Relaxed structures: Pd(111) on ZrO2(100) (polar orthorhombic hafnia structure)

The metal film is strained to fit the substrate, and the learned potential PET-MAD placed it. DFT then relaxed the substrate's upper half and the film's two nearest planes, with the rest of the film rigid.

The substrate's slab alone (64 O and 32 Zr atoms), relaxed in r2SCAN+rVV10:
96
Lattice="10.1227 0 0 0 10.1686 0 0 0 29.5312" pbc="T T F"
O 0.03 1.287 5.5
O 5.091 1.287 5.5
O 0.03 6.371 5.5
O 5.091 6.371 5.5
O 2.501 4.002 5.714
O 7.562 4.002 5.714
O 2.501 9.087 5.714
O 7.562 9.087 5.714
Zr 1.214 2.564 6.45
Zr 6.276 2.564 6.45
Zr 1.214 7.648 6.45
Zr 6.276 7.648 6.45
Zr 3.838 0.098 6.616
Zr 8.9 0.098 6.616
Zr 3.838 5.182 6.616
Zr 8.9 5.182 6.616
O 2.753 1.661 7.29
O 7.814 1.661 7.29
O 2.753 6.746 7.29
O 7.814 6.746 7.29
O 0.113 3.856 7.591
O 5.174 3.856 7.591
O 0.113 8.94 7.591
O 5.174 8.94 7.591
O 0.116 1.322 8.09
O 5.177 1.322 8.09
O 0.116 6.406 8.09
O 5.177 6.406 8.09
O 2.794 4.3 8.458
O 7.855 4.3 8.458
O 2.794 9.384 8.458
O 7.855 9.384 8.458
Zr 3.843 2.582 9.055
Zr 8.905 2.582 9.055
Zr 3.843 7.666 9.055
Zr 8.905 7.666 9.055
Zr 1.164 0.035 9.337
Zr 6.225 0.035 9.337
Zr 1.164 5.119 9.337
Zr 6.225 5.119 9.337
O 2.177 1.831 9.902
O 7.238 1.831 9.902
O 2.177 6.916 9.902
O 7.238 6.916 9.902
O 4.868 3.813 10.425
O 9.93 3.813 10.425
O 4.868 8.898 10.425
O 9.93 8.898 10.425
O 4.868 1.271 10.615
O 9.93 1.271 10.615
O 4.868 6.356 10.615
O 9.93 6.356 10.615
O 2.193 4.337 11.105
O 7.254 4.337 11.105
O 2.193 9.421 11.105
O 7.254 9.421 11.105
Zr 1.165 2.571 11.699
Zr 6.226 2.571 11.699
Zr 1.165 7.655 11.699
Zr 6.226 7.655 11.699
Zr 3.84 0.028 11.976
Zr 8.902 0.028 11.976
Zr 3.84 5.112 11.976
Zr 8.902 5.112 11.976
O 2.784 1.733 12.58
O 7.846 1.733 12.58
O 2.784 6.817 12.58
O 7.846 6.817 12.58
O 0.116 3.861 12.944
O 5.177 3.861 12.944
O 0.116 8.946 12.944
O 5.177 8.946 12.944
O 0.108 1.308 13.447
O 5.17 1.308 13.447
O 0.108 6.393 13.447
O 5.17 6.393 13.447
O 2.746 4.185 13.733
O 7.807 4.185 13.733
O 2.746 9.27 13.733
O 7.807 9.27 13.733
Zr 3.836 2.631 14.419
Zr 8.898 2.631 14.419
Zr 3.836 7.715 14.419
Zr 8.898 7.715 14.419
Zr 1.214 0.013 14.58
Zr 6.275 0.013 14.58
Zr 1.214 5.098 14.58
Zr 6.275 5.098 14.58
O 2.502 1.448 15.32
O 7.563 1.448 15.32
O 2.502 6.532 15.32
O 7.563 6.532 15.32
O 0.027 3.823 15.531
O 5.088 3.823 15.531
O 0.027 8.908 15.531
O 5.088 8.908 15.531

The strained film alone (60 Pd atoms), relaxed in r2SCAN+rVV10:
60
Lattice="10.1227 0 0 0 10.1686 0 0 0 29.5312" pbc="T T F"
Pd 4.756 0.481 17.812
Pd 7.456 1.159 17.812
Pd 0.032 1.837 17.812
Pd 2.732 2.515 17.812
Pd 5.431 3.192 17.812
Pd 8.13 3.87 17.812
Pd 0.707 4.548 17.812
Pd 3.407 5.226 17.812
Pd 6.106 5.904 17.812
Pd 8.805 6.582 17.812
Pd 1.382 7.26 17.812
Pd 4.082 7.938 17.812
Pd 6.781 8.616 17.812
Pd 9.48 9.294 17.812
Pd 2.057 9.972 17.812
Pd 8.992 0.66 20.022
Pd 1.569 1.337 20.022
Pd 4.268 2.015 20.022
Pd 6.968 2.693 20.022
Pd 9.667 3.371 20.022
Pd 2.244 4.049 20.022
Pd 4.943 4.727 20.022
Pd 7.642 5.405 20.022
Pd 0.219 6.083 20.022
Pd 2.918 6.761 20.022
Pd 5.618 7.439 20.022
Pd 8.317 8.117 20.022
Pd 0.894 8.794 20.022
Pd 3.593 9.472 20.022
Pd 6.293 10.15 20.022
Pd 0.415 0.168 22.199
Pd 3.114 0.846 22.199
Pd 5.813 1.524 22.199
Pd 8.513 2.202 22.199
Pd 1.09 2.88 22.199
Pd 3.789 3.558 22.199
Pd 6.488 4.236 22.199
Pd 9.188 4.913 22.199
Pd 1.764 5.591 22.199
Pd 4.464 6.269 22.199
Pd 7.163 6.947 22.199
Pd 9.863 7.625 22.199
Pd 2.439 8.303 22.199
Pd 5.139 8.981 22.199
Pd 7.838 9.659 22.199
Pd 4.689 0.394 24.446
Pd 7.388 1.072 24.446
Pd 10.088 1.75 24.446
Pd 2.664 2.428 24.446
Pd 5.364 3.106 24.446
Pd 8.063 3.784 24.446
Pd 0.64 4.462 24.446
Pd 3.339 5.139 24.446
Pd 6.038 5.817 24.446
Pd 8.738 6.495 24.446
Pd 1.315 7.173 24.446
Pd 4.014 7.851 24.446
Pd 6.713 8.529 24.446
Pd 9.413 9.207 24.446
Pd 1.989 9.885 24.446
